Relaxed structures from a DFT study of AsEt3 adsorbed on bare Cu(111)

They can include metastable forms and reference structures, such as a clean host or a free molecule. Learned potentials proposed many of the starting structures, and made any amorphous part.

A slab (AsC6Cu108H15), relaxed in r2SCAN+rVV10 with the first 54 atoms held:
130
Lattice="13.0813 0 0 -6.5407 11.3288 0 0 0 30" pbc="T T F"
Cu 2.907 0 5
Cu 7.267 0 5
Cu 11.628 0 5
Cu 0.727 1.259 5
Cu 5.087 1.259 5
Cu 9.448 1.259 5
Cu -1.454 2.518 5
Cu 2.907 2.518 5
Cu 7.267 2.518 5
Cu 0.727 3.776 5
Cu 5.087 3.776 5
Cu 9.448 3.776 5
Cu -1.454 5.035 5
Cu 2.907 5.035 5
Cu 7.267 5.035 5
Cu -3.634 6.294 5
Cu 0.727 6.294 5
Cu 5.087 6.294 5
Cu -1.454 7.553 5
Cu 2.907 7.553 5
Cu 7.267 7.553 5
Cu -3.634 8.811 5
Cu 0.727 8.811 5
Cu 5.087 8.811 5
Cu -5.814 10.07 5
Cu -1.454 10.07 5
Cu 2.907 10.07 5
Cu 1.454 0 7.056
Cu 5.814 0 7.056
Cu 10.174 0 7.056
Cu -0.727 1.259 7.056
Cu 3.634 1.259 7.056
Cu 7.994 1.259 7.056
Cu 1.454 2.518 7.056
Cu 5.814 2.518 7.056
Cu 10.174 2.518 7.056
Cu -0.727 3.776 7.056
Cu 3.634 3.776 7.056
Cu 7.994 3.776 7.056
Cu -2.907 5.035 7.056
Cu 1.454 5.035 7.056
Cu 5.814 5.035 7.056
Cu -0.727 6.294 7.056
Cu 3.634 6.294 7.056
Cu 7.994 6.294 7.056
Cu -2.907 7.553 7.056
Cu 1.454 7.553 7.056
Cu 5.814 7.553 7.056
Cu -5.087 8.811 7.056
Cu -0.727 8.811 7.056
Cu 3.634 8.811 7.056
Cu -2.907 10.07 7.056
Cu 1.454 10.07 7.056
Cu 5.814 10.07 7.056
Cu 2.172 1.247 9.098
Cu 6.533 1.242 9.097
Cu 10.891 1.245 9.095
Cu -0.009 2.507 9.1
Cu 4.355 2.505 9.098
Cu 8.715 2.5 9.094
Cu -2.178 3.777 9.125
Cu 2.174 3.766 9.095
Cu 6.535 3.762 9.097
Cu -0.024 5.023 9.125
Cu 4.357 5.022 9.098
Cu 8.716 5.021 9.1
Cu -2.18 6.266 9.125
Cu 2.174 6.28 9.095
Cu 6.533 6.283 9.098
Cu -0.009 7.539 9.1
Cu 4.353 7.539 9.1
Cu 8.714 7.54 9.096
Cu -2.191 8.799 9.094
Cu 2.174 8.797 9.098
Cu 6.533 8.799 9.101
Cu -4.371 10.06 9.098
Cu -0.008 10.056 9.097
Cu 4.351 10.056 9.1
Cu -2.189 11.317 9.097
Cu 2.171 11.311 9.097
Cu 6.53 11.314 9.098
Cu 0.719 1.231 11.134
Cu 5.078 1.239 11.139
Cu 9.435 1.231 11.133
Cu 2.905 2.493 11.132
Cu 7.249 2.492 11.132
Cu 11.618 2.476 11.127
Cu 0.733 3.747 11.123
Cu 9.419 3.746 11.122
Cu 5.077 3.757 11.139
Cu 2.904 5.019 11.131
Cu 7.247 5.017 11.134
Cu 0.734 6.288 11.128
Cu 5.077 6.276 11.141
Cu 9.416 6.284 11.128
Cu 2.9 7.537 11.143
Cu 7.251 7.536 11.143
Cu -1.464 7.555 11.123
Cu -3.651 8.798 11.131
Cu 0.722 8.8 11.136
Cu 5.075 8.793 11.139
Cu -1.464 10.06 11.133
Cu 2.896 10.05 11.142
Cu 7.254 10.051 11.141
Cu -3.645 11.309 11.139
Cu 0.717 11.309 11.14
Cu 5.075 11.304 11.142
Cu -1.464 5.016 11.276
H 9.004 3.34 13.484
H 1.29 3.576 13.467
H -1.616 8.12 13.483
As -1.463 5.02 13.64
H -0.973 2.6 14.087
H 9.274 5.799 14.078
H 0.382 6.663 14.077
C 0.924 3.562 14.503
C 9.167 3.679 14.516
C -1.402 7.812 14.515
C -0.591 3.51 14.557
C 9.874 5.021 14.557
C -0.591 6.531 14.557
H 1.356 2.676 14.975
H 9.73 2.9 15.031
H 8.181 3.75 14.981
H 1.326 4.444 15.003
H -2.358 7.713 15.032
H -0.849 8.633 14.977
H -0.956 3.541 15.589
H -3 5.333 15.585
H -0.423 6.197 15.585

A slab (AsC6Cu108H15), relaxed in r2SCAN+rVV10 with the first 54 atoms held:
130
Lattice="13.0813 0 0 -6.5407 11.3288 0 0 0 30" pbc="T T F"
Cu 2.907 0 5
Cu 7.267 0 5
Cu 11.628 0 5
Cu 0.727 1.259 5
Cu 5.087 1.259 5
Cu 9.448 1.259 5
Cu -1.454 2.518 5
Cu 2.907 2.518 5
Cu 7.267 2.518 5
Cu 0.727 3.776 5
Cu 5.087 3.776 5
Cu 9.448 3.776 5
Cu -1.454 5.035 5
Cu 2.907 5.035 5
Cu 7.267 5.035 5
Cu -3.634 6.294 5
Cu 0.727 6.294 5
Cu 5.087 6.294 5
Cu -1.454 7.553 5
Cu 2.907 7.553 5
Cu 7.267 7.553 5
Cu -3.634 8.811 5
Cu 0.727 8.811 5
Cu 5.087 8.811 5
Cu -5.814 10.07 5
Cu -1.454 10.07 5
Cu 2.907 10.07 5
Cu 1.454 0 7.056
Cu 5.814 0 7.056
Cu 10.174 0 7.056
Cu -0.727 1.259 7.056
Cu 3.634 1.259 7.056
Cu 7.994 1.259 7.056
Cu 1.454 2.518 7.056
Cu 5.814 2.518 7.056
Cu 10.174 2.518 7.056
Cu -0.727 3.776 7.056
Cu 3.634 3.776 7.056
Cu 7.994 3.776 7.056
Cu -2.907 5.035 7.056
Cu 1.454 5.035 7.056
Cu 5.814 5.035 7.056
Cu -0.727 6.294 7.056
Cu 3.634 6.294 7.056
Cu 7.994 6.294 7.056
Cu -2.907 7.553 7.056
Cu 1.454 7.553 7.056
Cu 5.814 7.553 7.056
Cu -5.087 8.811 7.056
Cu -0.727 8.811 7.056
Cu 3.634 8.811 7.056
Cu -2.907 10.07 7.056
Cu 1.454 10.07 7.056
Cu 5.814 10.07 7.056
Cu 2.174 1.243 9.094
Cu 6.532 1.247 9.098
Cu 10.895 1.246 9.1
Cu -0.006 2.503 9.1
Cu 4.36 2.518 9.124
Cu 8.714 2.507 9.096
Cu 2.174 3.763 9.098
Cu 6.517 3.763 9.125
Cu 10.897 3.763 9.099
Cu -0.007 5.022 9.1
Cu 4.36 5.007 9.124
Cu 8.715 5.02 9.096
Cu -2.187 6.279 9.1
Cu 2.174 6.282 9.095
Cu 6.533 6.279 9.098
Cu -0.007 7.539 9.1
Cu 4.351 7.54 9.094
Cu 8.716 7.537 9.097
Cu -2.19 8.796 9.097
Cu 2.171 8.802 9.097
Cu 6.533 8.798 9.098
Cu -4.37 10.052 9.096
Cu -0.008 10.057 9.098
Cu 4.352 10.059 9.097
Cu -2.191 11.315 9.093
Cu 2.175 11.318 9.098
Cu 6.534 11.314 9.099
Cu 0.712 1.235 11.142
Cu 5.082 1.22 11.12
Cu 9.443 1.237 11.142
Cu 2.872 2.491 11.124
Cu 7.275 2.483 11.127
Cu 11.618 2.498 11.14
Cu 0.708 3.757 11.142
Cu 9.442 3.757 11.136
Cu -1.465 5.016 11.14
Cu 2.873 5.024 11.127
Cu 7.275 5.03 11.127
Cu 0.711 6.278 11.143
Cu 5.083 6.294 11.12
Cu 9.442 6.277 11.142
Cu -1.465 7.533 11.139
Cu 2.891 7.538 11.13
Cu 7.266 7.541 11.134
Cu -3.644 8.792 11.14
Cu 0.715 8.792 11.141
Cu 5.077 8.802 11.131
Cu -1.465 10.04 11.13
Cu 2.898 10.05 11.14
Cu 7.257 10.051 11.142
Cu -3.651 11.304 11.129
Cu 0.723 11.301 11.135
Cu 5.078 11.31 11.139
Cu 5.076 3.757 11.266
H 4.923 0.637 13.423
H 5.286 6.85 13.435
As 5.041 3.745 13.624
H 3.07 2.27 14.029
H 7.269 2.724 14.074
H 7.381 4.471 14.079
H 3.263 5.441 14.056
C 4.735 0.949 14.459
C 4.048 2.298 14.52
C 6.809 3.63 14.48
C 4.235 5.296 14.535
C 5.076 6.555 14.471
H 4.107 0.175 14.907
H 4.55 7.394 14.934
H 5.696 0.95 14.977
H 6.038 6.436 14.974
H 3.896 2.625 15.552
H 4.058 4.983 15.568
C 6.781 3.627 15.999
H 6.222 2.777 16.394
H 7.797 3.563 16.394
H 6.331 4.537 16.398

A slab (AsC6Cu108H15), relaxed in r2SCAN+rVV10 with the first 54 atoms held:
130
Lattice="13.0813 0 0 -6.5407 11.3288 0 0 0 30" pbc="T T F"
Cu 2.907 0 5
Cu 7.267 0 5
Cu 11.628 0 5
Cu 0.727 1.259 5
Cu 5.087 1.259 5
Cu 9.448 1.259 5
Cu -1.454 2.518 5
Cu 2.907 2.518 5
Cu 7.267 2.518 5
Cu 0.727 3.776 5
Cu 5.087 3.776 5
Cu 9.448 3.776 5
Cu -1.454 5.035 5
Cu 2.907 5.035 5
Cu 7.267 5.035 5
Cu -3.634 6.294 5
Cu 0.727 6.294 5
Cu 5.087 6.294 5
Cu -1.454 7.553 5
Cu 2.907 7.553 5
Cu 7.267 7.553 5
Cu -3.634 8.811 5
Cu 0.727 8.811 5
Cu 5.087 8.811 5
Cu -5.814 10.07 5
Cu -1.454 10.07 5
Cu 2.907 10.07 5
Cu 1.454 0 7.056
Cu 5.814 0 7.056
Cu 10.174 0 7.056
Cu -0.727 1.259 7.056
Cu 3.634 1.259 7.056
Cu 7.994 1.259 7.056
Cu 1.454 2.518 7.056
Cu 5.814 2.518 7.056
Cu 10.174 2.518 7.056
Cu -0.727 3.776 7.056
Cu 3.634 3.776 7.056
Cu 7.994 3.776 7.056
Cu -2.907 5.035 7.056
Cu 1.454 5.035 7.056
Cu 5.814 5.035 7.056
Cu -0.727 6.294 7.056
Cu 3.634 6.294 7.056
Cu 7.994 6.294 7.056
Cu -2.907 7.553 7.056
Cu 1.454 7.553 7.056
Cu 5.814 7.553 7.056
Cu -5.087 8.811 7.056
Cu -0.727 8.811 7.056
Cu 3.634 8.811 7.056
Cu -2.907 10.07 7.056
Cu 1.454 10.07 7.056
Cu 5.814 10.07 7.056
Cu 2.17 1.244 9.098
Cu 6.532 1.247 9.097
Cu 10.892 1.241 9.097
Cu -0.01 2.504 9.095
Cu 4.352 2.506 9.098
Cu 8.713 2.501 9.097
Cu 2.171 3.766 9.1
Cu 6.535 3.763 9.098
Cu 10.896 3.759 9.094
Cu 0.002 5.036 9.125
Cu 4.354 5.025 9.095
Cu 8.715 5.021 9.097
Cu -2.185 6.279 9.1
Cu 2.156 6.281 9.125
Cu 6.538 6.281 9.098
Cu 0 7.524 9.125
Cu 4.354 7.539 9.095
Cu 8.714 7.542 9.098
Cu -2.187 8.799 9.095
Cu 2.171 8.797 9.1
Cu 6.533 8.798 9.1
Cu -4.369 10.057 9.1
Cu -0.01 10.057 9.094
Cu 4.355 10.056 9.098
Cu -2.191 11.319 9.098
Cu 2.172 11.315 9.097
Cu 6.531 11.315 9.1
Cu 0.714 1.234 11.142
Cu 5.076 1.239 11.139
Cu 9.438 1.239 11.14
Cu 2.899 2.489 11.133
Cu 7.258 2.497 11.139
Cu 11.615 2.49 11.134
Cu 0.716 3.735 11.127
Cu 5.085 3.752 11.132
Cu 9.429 3.751 11.131
Cu -1.482 5.005 11.123
Cu 2.914 5.005 11.124
Cu 7.258 5.016 11.139
Cu 5.085 6.277 11.132
Cu 9.427 6.276 11.133
Cu -1.485 7.543 11.127
Cu 2.915 7.546 11.127
Cu 7.257 7.535 11.141
Cu -3.65 8.795 11.142
Cu 0.717 8.813 11.123
Cu 5.081 8.796 11.143
Cu -1.471 10.057 11.132
Cu 2.903 10.059 11.135
Cu 7.255 10.052 11.139
Cu -3.647 11.31 11.141
Cu 0.716 11.319 11.132
Cu 5.076 11.309 11.142
Cu 0.716 6.275 11.275
H -1.957 4.698 13.478
H 3.411 4.723 13.463
H 0.684 9.379 13.478
As 0.718 6.276 13.638
H 1.115 3.84 14.087
H -1.596 7.143 14.075
H 2.624 7.849 14.075
C 3.048 4.728 14.499
C -1.782 5.028 14.511
C 0.883 9.064 14.511
C 1.532 4.735 14.556
C -1.026 6.342 14.553
C 1.646 7.754 14.555
H 3.447 3.829 14.974
H -1.248 4.227 15.024
H -2.764 5.134 14.976
H 3.484 5.597 14.994
H -0.078 9.001 15.024
H 1.465 9.864 14.974
H 1.17 4.781 15.588
H -0.808 6.646 15.582
H 1.8 7.414 15.583

A slab (AsC6Cu108H15), relaxed in r2SCAN+rVV10 with the first 54 atoms held:
130
Lattice="13.0813 0 0 -6.5407 11.3288 0 0 0 30" pbc="T T F"
Cu 2.907 0 5
Cu 7.267 0 5
Cu 11.628 0 5
Cu 0.727 1.259 5
Cu 5.087 1.259 5
Cu 9.448 1.259 5
Cu -1.454 2.518 5
Cu 2.907 2.518 5
Cu 7.267 2.518 5
Cu 0.727 3.776 5
Cu 5.087 3.776 5
Cu 9.448 3.776 5
Cu -1.454 5.035 5
Cu 2.907 5.035 5
Cu 7.267 5.035 5
Cu -3.634 6.294 5
Cu 0.727 6.294 5
Cu 5.087 6.294 5
Cu -1.454 7.553 5
Cu 2.907 7.553 5
Cu 7.267 7.553 5
Cu -3.634 8.811 5
Cu 0.727 8.811 5
Cu 5.087 8.811 5
Cu -5.814 10.07 5
Cu -1.454 10.07 5
Cu 2.907 10.07 5
Cu 1.454 0 7.056
Cu 5.814 0 7.056
Cu 10.174 0 7.056
Cu -0.727 1.259 7.056
Cu 3.634 1.259 7.056
Cu 7.994 1.259 7.056
Cu 1.454 2.518 7.056
Cu 5.814 2.518 7.056
Cu 10.174 2.518 7.056
Cu -0.727 3.776 7.056
Cu 3.634 3.776 7.056
Cu 7.994 3.776 7.056
Cu -2.907 5.035 7.056
Cu 1.454 5.035 7.056
Cu 5.814 5.035 7.056
Cu -0.727 6.294 7.056
Cu 3.634 6.294 7.056
Cu 7.994 6.294 7.056
Cu -2.907 7.553 7.056
Cu 1.454 7.553 7.056
Cu 5.814 7.553 7.056
Cu -5.087 8.811 7.056
Cu -0.727 8.811 7.056
Cu 3.634 8.811 7.056
Cu -2.907 10.07 7.056
Cu 1.454 10.07 7.056
Cu 5.814 10.07 7.056
Cu 2.172 1.247 9.099
Cu 6.533 1.242 9.098
Cu 10.89 1.245 9.095
Cu -0.01 2.507 9.101
Cu 4.355 2.505 9.098
Cu 8.715 2.501 9.095
Cu -2.179 3.778 9.125
Cu 2.174 3.766 9.097
Cu 6.535 3.761 9.097
Cu -0.024 5.022 9.122
Cu 4.358 5.022 9.098
Cu 8.717 5.021 9.1
Cu -2.18 6.268 9.12
Cu 2.176 6.28 9.094
Cu 6.533 6.283 9.098
Cu -0.008 7.539 9.098
Cu 4.353 7.539 9.1
Cu 8.714 7.543 9.095
Cu -2.191 8.8 9.094
Cu 2.173 8.798 9.099
Cu 6.532 8.8 9.1
Cu -4.371 10.06 9.099
Cu -0.009 10.057 9.098
Cu 4.351 10.057 9.1
Cu -2.189 11.316 9.099
Cu 2.171 11.312 9.098
Cu 6.53 11.315 9.098
Cu 0.718 1.23 11.134
Cu 5.078 1.238 11.139
Cu 9.434 1.233 11.138
Cu 2.904 2.494 11.134
Cu 7.25 2.492 11.133
Cu 11.615 2.477 11.129
Cu 0.731 3.746 11.127
Cu 9.42 3.746 11.125
Cu 5.077 3.757 11.139
Cu 2.904 5.018 11.134
Cu 7.246 5.017 11.131
Cu 0.737 6.287 11.118
Cu 5.076 6.276 11.141
Cu 9.416 6.288 11.121
Cu 2.901 7.537 11.141
Cu 7.251 7.538 11.141
Cu -1.464 7.559 11.12
Cu -3.648 8.799 11.137
Cu 0.72 8.801 11.136
Cu 5.075 8.793 11.139
Cu -1.465 10.057 11.141
Cu 2.895 10.05 11.142
Cu 7.255 10.051 11.141
Cu -3.645 11.31 11.14
Cu 0.716 11.309 11.141
Cu 5.074 11.304 11.142
Cu -1.464 5.017 11.264
H 0.993 3.281 13.482
H 8.845 3.804 13.517
As -1.476 5.188 13.616
H 9.376 6.277 13.906
H 0.573 6.585 13.879
H -0.864 7.583 13.911
H -1.342 2.785 14.283
C -0.415 6.682 14.34
C 0.701 3.463 14.526
C 8.996 4.228 14.518
C 9.858 5.476 14.476
C -0.798 3.658 14.652
H 1.265 4.331 14.874
H 8.004 4.46 14.912
H 1.028 2.593 15.098
H 9.435 3.448 15.143
H -3.02 5.85 15.482
H -1.099 3.831 15.69
C -0.324 6.76 15.855
H 0.308 7.603 16.143
H 0.116 5.859 16.286
H -1.299 6.915 16.317

The free adsorbate (AsC6H15), relaxed in r2SCAN+rVV10:
22
AsC6H15
As -0.002 0 -0.793
C 0.208 2.856 -0.229
C 0.784 1.517 0.206
H 0.672 3.684 0.312
H 0.366 3.026 -1.295
H -0.867 2.91 -0.044
H 0.622 1.339 1.273
H 1.861 1.488 0.027
C -2.578 -1.248 -0.222
C -1.705 -0.08 0.212
H -2.087 -2.206 -0.04
H -3.525 -1.26 0.323
H -2.809 -1.194 -1.287
H -2.219 0.868 0.036
H -1.467 -0.133 1.278
C 2.369 -1.608 -0.231
C 0.922 -1.437 0.207
H 2.434 -1.833 -1.298
H 2.953 -0.704 -0.051
H 2.855 -2.423 0.31
H 0.852 -1.205 1.274
H 0.358 -2.356 0.031

A slab (AsC6Cu108H15), relaxed in rev-vdW-DF2 with the first 54 atoms held:
130
Lattice="13.2553 0 0 -6.6277 11.4794 0 0 0 30.399" pbc="T T F"
Cu 2.946 0 5.066
Cu 7.364 0 5.066
Cu 11.783 0 5.066
Cu 0.737 1.276 5.066
Cu 5.155 1.276 5.066
Cu 9.574 1.276 5.066
Cu -1.473 2.551 5.066
Cu 2.946 2.551 5.066
Cu 7.364 2.551 5.066
Cu 0.737 3.826 5.066
Cu 5.155 3.826 5.066
Cu 9.574 3.826 5.066
Cu -1.473 5.102 5.066
Cu 2.946 5.102 5.066
Cu 7.364 5.102 5.066
Cu -3.682 6.378 5.066
Cu 0.737 6.378 5.066
Cu 5.155 6.378 5.066
Cu -1.473 7.654 5.066
Cu 2.946 7.654 5.066
Cu 7.364 7.654 5.066
Cu -3.682 8.928 5.066
Cu 0.737 8.928 5.066
Cu 5.155 8.928 5.066
Cu -5.891 10.204 5.066
Cu -1.473 10.204 5.066
Cu 2.946 10.204 5.066
Cu 1.473 0 7.15
Cu 5.891 0 7.15
Cu 10.309 0 7.15
Cu -0.737 1.276 7.15
Cu 3.682 1.276 7.15
Cu 8.1 1.276 7.15
Cu 1.473 2.551 7.15
Cu 5.891 2.551 7.15
Cu 10.309 2.551 7.15
Cu -0.737 3.826 7.15
Cu 3.682 3.826 7.15
Cu 8.1 3.826 7.15
Cu -2.946 5.102 7.15
Cu 1.473 5.102 7.15
Cu 5.891 5.102 7.15
Cu -0.737 6.378 7.15
Cu 3.682 6.378 7.15
Cu 8.1 6.378 7.15
Cu -2.946 7.654 7.15
Cu 1.473 7.654 7.15
Cu 5.891 7.654 7.15
Cu -5.155 8.928 7.15
Cu -0.737 8.928 7.15
Cu 3.682 8.928 7.15
Cu -2.946 10.204 7.15
Cu 1.473 10.204 7.15
Cu 5.891 10.204 7.15
Cu 2.196 1.257 9.217
Cu 6.616 1.259 9.217
Cu 11.034 1.254 9.217
Cu -0.014 2.532 9.213
Cu 4.408 2.535 9.217
Cu 8.827 2.53 9.217
Cu 2.197 3.811 9.217
Cu 6.62 3.809 9.217
Cu 11.038 3.805 9.213
Cu 0 5.101 9.246
Cu 4.41 5.087 9.213
Cu 8.828 5.083 9.216
Cu -2.216 6.359 9.217
Cu 2.18 6.361 9.246
Cu 6.621 6.361 9.217
Cu -0.001 7.619 9.245
Cu 4.41 7.634 9.214
Cu 8.827 7.638 9.217
Cu -2.219 8.913 9.213
Cu 2.199 8.91 9.217
Cu 6.617 8.911 9.219
Cu -4.429 10.187 9.22
Cu -0.013 10.187 9.213
Cu 4.41 10.186 9.217
Cu -2.222 11.465 9.217
Cu 2.199 11.461 9.217
Cu 6.616 11.462 9.219
Cu 0.719 1.244 11.292
Cu 5.139 1.248 11.289
Cu 9.559 1.248 11.291
Cu 2.932 2.516 11.281
Cu 7.35 2.523 11.288
Cu 11.765 2.518 11.286
Cu 0.72 3.778 11.272
Cu 5.147 3.796 11.282
Cu 9.552 3.794 11.282
Cu -1.505 5.066 11.269
Cu 2.946 5.065 11.27
Cu 7.35 5.075 11.289
Cu 5.146 6.352 11.284
Cu 9.55 6.352 11.28
Cu -1.507 7.638 11.272
Cu 2.949 7.638 11.273
Cu 7.349 7.627 11.291
Cu -3.702 8.905 11.292
Cu 0.723 8.921 11.27
Cu 5.144 8.905 11.292
Cu -1.493 10.182 11.284
Cu 2.937 10.184 11.283
Cu 7.347 10.178 11.288
Cu -3.699 11.453 11.291
Cu 0.721 11.461 11.283
Cu 5.139 11.453 11.292
Cu 0.721 6.352 11.44
H 3.264 4.535 13.69
H -2.118 5.048 13.702
H 1.013 9.471 13.702
As 0.723 6.358 13.845
H 0.87 3.876 14.293
H -1.507 7.463 14.278
H 2.794 7.734 14.287
C 2.89 4.565 14.73
C -1.911 5.373 14.738
C 1.184 9.13 14.74
C 1.378 4.726 14.775
C -1.021 6.606 14.77
C 1.807 7.742 14.775
H 3.192 3.617 15.201
H 3.412 5.383 15.247
H -2.886 5.588 15.202
H 1.855 9.867 15.208
H -1.463 4.521 15.27
H 0.219 9.168 15.265
H 1.009 4.807 15.81
H -0.77 6.898 15.803
H 1.93 7.379 15.809

A slab (AsC6Cu108H15), relaxed in vdW-DF2 with the first 54 atoms held:
130
Lattice="13.7917 0 0 -6.8958 11.9439 0 0 0 31.629" pbc="T T F"
Cu 3.065 0 5.271
Cu 7.662 0 5.271
Cu 12.259 0 5.271
Cu 0.766 1.327 5.271
Cu 5.363 1.327 5.271
Cu 9.961 1.327 5.271
Cu -1.533 2.655 5.271
Cu 3.065 2.655 5.271
Cu 7.662 2.655 5.271
Cu 0.767 3.981 5.271
Cu 5.363 3.981 5.271
Cu 9.961 3.981 5.271
Cu -1.533 5.308 5.271
Cu 3.065 5.308 5.271
Cu 7.662 5.308 5.271
Cu -3.831 6.636 5.271
Cu 0.766 6.636 5.271
Cu 5.363 6.636 5.271
Cu -1.533 7.963 5.271
Cu 3.065 7.963 5.271
Cu 7.662 7.963 5.271
Cu -3.831 9.289 5.271
Cu 0.767 9.289 5.271
Cu 5.363 9.289 5.271
Cu -6.13 10.617 5.271
Cu -1.533 10.617 5.271
Cu 3.065 10.617 5.271
Cu 1.533 0 7.439
Cu 6.13 0 7.439
Cu 10.726 0 7.439
Cu -0.766 1.327 7.439
Cu 3.831 1.327 7.439
Cu 8.428 1.327 7.439
Cu 1.533 2.655 7.439
Cu 6.13 2.655 7.439
Cu 10.726 2.655 7.439
Cu -0.766 3.981 7.439
Cu 3.831 3.981 7.439
Cu 8.428 3.981 7.439
Cu -3.065 5.308 7.439
Cu 1.533 5.308 7.439
Cu 6.13 5.308 7.439
Cu -0.767 6.636 7.439
Cu 3.831 6.636 7.439
Cu 8.428 6.636 7.439
Cu -3.065 7.963 7.439
Cu 1.533 7.963 7.439
Cu 6.13 7.963 7.439
Cu -5.363 9.289 7.439
Cu -0.767 9.289 7.439
Cu 3.831 9.289 7.439
Cu -3.065 10.617 7.439
Cu 1.533 10.617 7.439
Cu 6.13 10.617 7.439
Cu 2.279 1.298 9.587
Cu 6.878 1.301 9.587
Cu 11.475 1.295 9.589
Cu -0.021 2.625 9.579
Cu 4.58 2.627 9.586
Cu 9.178 2.622 9.587
Cu 11.479 3.947 9.578
Cu 2.28 3.954 9.582
Cu 6.882 3.954 9.587
Cu -0.001 5.303 9.632
Cu 4.584 5.284 9.578
Cu 9.18 5.279 9.587
Cu -2.313 6.607 9.582
Cu 2.256 6.609 9.628
Cu 6.883 6.608 9.588
Cu -0.005 7.91 9.628
Cu 4.584 7.933 9.58
Cu 9.179 7.937 9.587
Cu -2.314 9.265 9.579
Cu 2.282 9.261 9.583
Cu 6.88 9.261 9.59
Cu -4.614 10.589 9.59
Cu -0.021 10.59 9.578
Cu 4.582 10.587 9.588
Cu -2.317 11.919 9.588
Cu 2.282 11.914 9.588
Cu 6.878 11.915 9.59
Cu 3.043 2.603 11.743
Cu 7.638 2.611 11.75
Cu 12.233 2.606 11.746
Cu 0.743 3.909 11.725
Cu 5.349 3.934 11.741
Cu 9.928 3.932 11.742
Cu -1.581 5.253 11.714
Cu 3.063 5.25 11.712
Cu 5.345 6.594 11.744
Cu 9.927 6.594 11.743
Cu -1.584 7.933 11.723
Cu 3.065 7.937 11.725
Cu 0.744 9.274 11.715
Cu -1.562 10.579 11.744
Cu 3.046 10.581 11.745
Cu 7.637 10.575 11.75
Cu 0.74 11.912 11.743
Cu 0.74 1.278 11.753
Cu 5.337 1.284 11.751
Cu 9.937 1.284 11.753
Cu 7.638 5.267 11.751
Cu 7.638 7.92 11.752
Cu 5.345 9.25 11.754
Cu -3.862 9.251 11.752
Cu -3.856 11.902 11.752
Cu 5.339 11.901 11.754
Cu 0.741 6.593 11.98
H 3.41 4.878 14.378
H -2.076 5.138 14.386
H 0.89 9.765 14.384
As 0.742 6.596 14.532
H 1.067 4.11 15.034
H -1.575 7.556 15.029
H 2.732 8.122 15.032
C 3.061 4.909 15.415
C -1.877 5.431 15.42
C 1.042 9.447 15.419
C 1.529 4.987 15.492
C -1.046 6.721 15.491
C 1.743 8.082 15.492
H 3.419 3.999 15.903
H -1.378 4.596 15.916
H -2.846 5.578 15.906
H 3.538 5.761 15.903
H 0.068 9.433 15.913
H 1.653 10.213 15.906
H 1.186 5.056 16.528
H -0.814 6.989 16.525
H 1.857 7.748 16.527

The free adsorbate (AsC6H15), relaxed in rev-vdW-DF2:
22
AsC6H15
As 0.598 0.266 1.015
C -1.882 -0.958 2.006
C -0.637 -1.294 1.193
H -2.515 -1.846 2.157
H -1.619 -0.566 3
H -2.499 -0.198 1.504
H -0.899 -1.662 0.189
H -0.047 -2.082 1.686
C -1.182 0.804 -1.372
C -0.558 1.433 -0.135
H -1.842 -0.037 -1.115
H -1.791 1.538 -1.924
H -0.419 0.427 -2.069
H 0.078 2.291 -0.404
H -1.331 1.827 0.543
C 2.657 0.519 -1.065
C 1.748 -0.519 -0.417
H 2.077 1.29 -1.594
H 3.281 1.031 -0.316
H 3.334 0.058 -1.801
H 2.34 -1.305 0.079
H 1.108 -1.015 -1.162

The free adsorbate (AsC6H15), relaxed in vdW-DF2:
22
AsC6H15
As 0.6 0.284 1.026
C -1.904 -0.988 2.046
C -0.652 -1.314 1.214
H -2.521 -1.878 2.195
H -1.636 -0.601 3.032
H -2.527 -0.236 1.554
H -0.921 -1.675 0.218
H -0.057 -2.091 1.699
C -1.214 0.829 -1.401
C -0.582 1.467 -0.155
H -1.869 -0.005 -1.141
H -1.82 1.56 -1.946
H -0.457 0.454 -2.093
H 0.052 2.314 -0.43
H -1.351 1.856 0.517
C 2.714 0.514 -1.074
C 1.779 -0.523 -0.429
H 2.15 1.285 -1.605
H 3.332 1.014 -0.323
H 3.386 0.043 -1.797
H 2.355 -1.307 0.068
H 1.144 -1.003 -1.177
